Relaxed surfaces of SbFeCo (F-43m)

Miller indices refer to the conventional cell with roughly a = 5.8 Å. A slab's termination, or an adsorbate's site, needn't be the most stable one. Unless it was free, the lattice is the bulk crystal's, which may come from another functional.

A (311) slab (6 Co, 6 Fe and 6 Sb atoms, net moment 25 μB), relaxed in r2SCAN with the first 8 atoms held:
18
Lattice="4.0842 0 0 -2.0421 6.7729 0 0 0 24.2938" pbc="T T F"
Co 2.042 4.31 10.188
Fe 2.042 1.847 10.623
Sb 0 3.694 11.494
Co 0 1.231 11.929
Fe 2.042 5.542 12.365
Sb 2.042 0.616 13.235
Co 0 4.926 13.671
Fe 0 2.463 14.106
Sb 2.042 3.395 7.657
Co 2.042 0.937 8.52
Fe 0 4.942 8.899
Fe 0 2.52 9.132
Sb 2.042 6.723 9.683
Sb 2.042 4.304 14.992
Co 2.042 1.845 15.374
Fe 0 6.224 15.866
Sb 0 1.371 16.735
Co 2.042 5.676 17.066

A (111) slab (4 Co, 4 Fe and 4 Sb atoms, net moment 16 μB), relaxed in r2SCAN with the first 6 atoms held:
12
Lattice="4.0842 0 0 -2.0421 3.5371 0 0 0 25.9517" pbc="T T F"
Fe 2.042 1.179 10.475
Co 0 0 11.308
Sb 0 2.358 12.142
Fe 0 0 13.81
Co 0 2.358 14.643
Sb 2.042 1.179 15.477
Fe 0 2.358 7.363
Co 2.042 1.179 7.995
Sb 0 0 8.777
Fe 0 2.358 17.176
Co 2.042 1.179 17.955
Sb 0 0 18.783

A (110) slab (6 Co, 6 Fe and 6 Sb atoms, net moment 24.1 μB), relaxed in r2SCAN:
18
Lattice="4.0842 0 0 0 5.776 0 0 0 24.4906" pbc="T T F"
Sb 0 5.677 6.998
Co 2.042 1.433 7.255
Fe 0 2.834 7.282
Fe 2.042 0.037 9.139
Sb 2.042 2.922 9.226
Co 0 4.342 9.177
Sb 0 0.031 11.199
Fe 0 2.912 11.236
Co 2.042 1.473 11.256
Co 0 4.361 13.235
Fe 2.042 0.024 13.254
Sb 2.042 2.919 13.292
Sb 0 0.034 15.264
Co 2.042 1.454 15.313
Fe 0 2.925 15.351
Co 0 4.321 17.236
Fe 2.042 5.722 17.208
Sb 2.042 2.789 17.492

A (211) slab (9 Co, 9 Fe and 9 Sb atoms, net moment 37.2 μB), relaxed in r2SCAN with the first 12 atoms held:
27
Lattice="4.0842 0 0 0 10.0043 0 0 0 24.8912" pbc="T T F"
Fe 2.042 1.667 10.677
Co 2.042 4.168 10.677
Sb 2.042 6.67 10.677
Co 0 0.834 11.856
Sb 0 3.335 11.856
Fe 0 8.337 11.856
Sb 2.042 0 13.035
Fe 2.042 5.002 13.035
Co 2.042 7.503 13.035
Fe 0 1.667 14.214
Co 0 4.168 14.214
Sb 0 6.67 14.214
Sb 2.042 3.761 8.038
Co 2.042 1.166 8.449
Fe 2.042 8.363 8.54
Fe 0 2.601 9.315
Sb 0 9.993 9.375
Fe 0 5.074 9.48
Co 0 7.538 9.506
Co 2.042 0.801 15.357
Sb 2.042 3.299 15.4
Fe 2.042 8.341 15.427
Sb 0 0.02 16.52
Co 0 7.534 16.545
Fe 0 5.072 16.592
Co 2.042 4.304 17.669
Sb 2.042 6.783 17.796

A (331) slab (8 Co, 8 Fe and 8 Sb atoms, net moment 33.3 μB), relaxed in r2SCAN with the first 10 atoms held:
24
Lattice="4.0842 0 0 2.0421 8.9014 0 0 0 24.2183" pbc="T T F"
Co 2.042 7.964 10.121
Sb 4.084 6.559 10.453
Fe 4.084 3.748 11.115
Co 2.042 2.342 11.447
Sb 4.084 0.937 11.778
Fe 2.042 7.027 12.44
Co 4.084 5.622 12.772
Sb 2.042 4.216 13.103
Fe 2.042 1.405 13.766
Co 0 0 14.097
Sb 2.042 8.462 7.507
Co 2.042 1.114 7.724
Fe 2.042 6.043 8.624
Sb 2.042 3.346 8.933
Co 4.084 4.684 8.898
Fe 4.084 1.704 9.188
Fe 2.042 0.382 9.861
Sb 4.084 7.5 14.388
Fe 4.084 4.659 15.129
Co 2.042 3.283 15.411
Sb 4.084 1.819 15.836
Fe 2.042 7.94 16.272
Co 4.084 6.569 16.659
Sb 2.042 5.218 17.055

A (331) slab (24 Co, 24 Fe and 24 Sb atoms, net moment 100.2 μB), relaxed in r2SCAN with the first 27 atoms held:
72
Lattice="4.0842 0 0 2.0421 26.7042 0 0 0 25.2121" pbc="T T F"
Fe 4.084 3.748 11.115
Fe 2.042 12.649 11.115
Fe 4.084 21.551 11.115
Co 2.042 2.342 11.447
Co 4.084 11.244 11.447
Co 2.042 20.145 11.447
Sb 4.084 0.937 11.778
Sb 2.042 9.838 11.778
Sb 4.084 18.74 11.778
Fe 2.042 7.027 12.44
Fe 4.084 15.929 12.44
Fe 2.042 24.83 12.44
Co 4.084 5.622 12.772
Co 2.042 14.523 12.772
Co 4.084 23.425 12.772
Sb 2.042 4.216 13.103
Sb 4.084 13.118 13.103
Sb 2.042 22.019 13.103
Fe 2.042 1.405 13.766
Fe 4.084 10.307 13.766
Fe 2.042 19.208 13.766
Co 0 0 14.097
Co 2.042 8.901 14.097
Co 4.084 17.803 14.097
Sb 4.084 7.496 14.428
Sb 2.042 16.397 14.428
Sb 4.084 25.299 14.428
Sb 2.042 8.506 7.515
Sb 2.042 26.188 7.522
Co 2.042 1.082 7.749
Co 4.084 10.082 7.739
Sb 4.084 17.684 7.877
Fe 2.042 6.059 8.634
Fe 4.084 15.062 8.618
Fe 2.042 23.725 8.661
Sb 2.042 3.339 8.932
Co 4.084 4.699 8.916
Co 2.042 13.682 8.913
Co 4.084 22.441 8.884
Sb 4.084 12.32 8.951
Sb 2.042 20.94 9.036
Fe 4.084 1.66 9.163
Fe 2.042 10.645 9.197
Fe 2.042 18.311 9.629
Fe 4.084 9.297 9.849
Fe 2.042 0.341 9.874
Co 2.042 7.971 10.104
Co 2.042 25.738 10.116
Co 4.084 16.86 10.204
Sb 4.084 6.585 10.49
Sb 2.042 15.539 10.509
Sb 4.084 24.334 10.475
Fe 4.084 4.657 15.135
Fe 4.084 22.533 15.139
Fe 2.042 13.565 15.189
Co 2.042 3.285 15.411
Co 4.084 12.155 15.408
Co 2.042 21.139 15.435
Sb 4.084 1.822 15.837
Sb 2.042 10.706 15.839
Sb 4.084 19.785 15.809
Fe 2.042 7.936 16.287
Fe 4.084 16.538 16.252
Fe 2.042 25.771 16.29
Fe 2.042 18.132 16.511
Co 4.084 6.563 16.691
Co 4.084 24.403 16.709
Co 2.042 15.494 16.784
Sb 2.042 5.207 17.071
Sb 4.084 13.971 17.147
Sb 2.042 23.061 17.111
Co 4.084 18.08 17.808
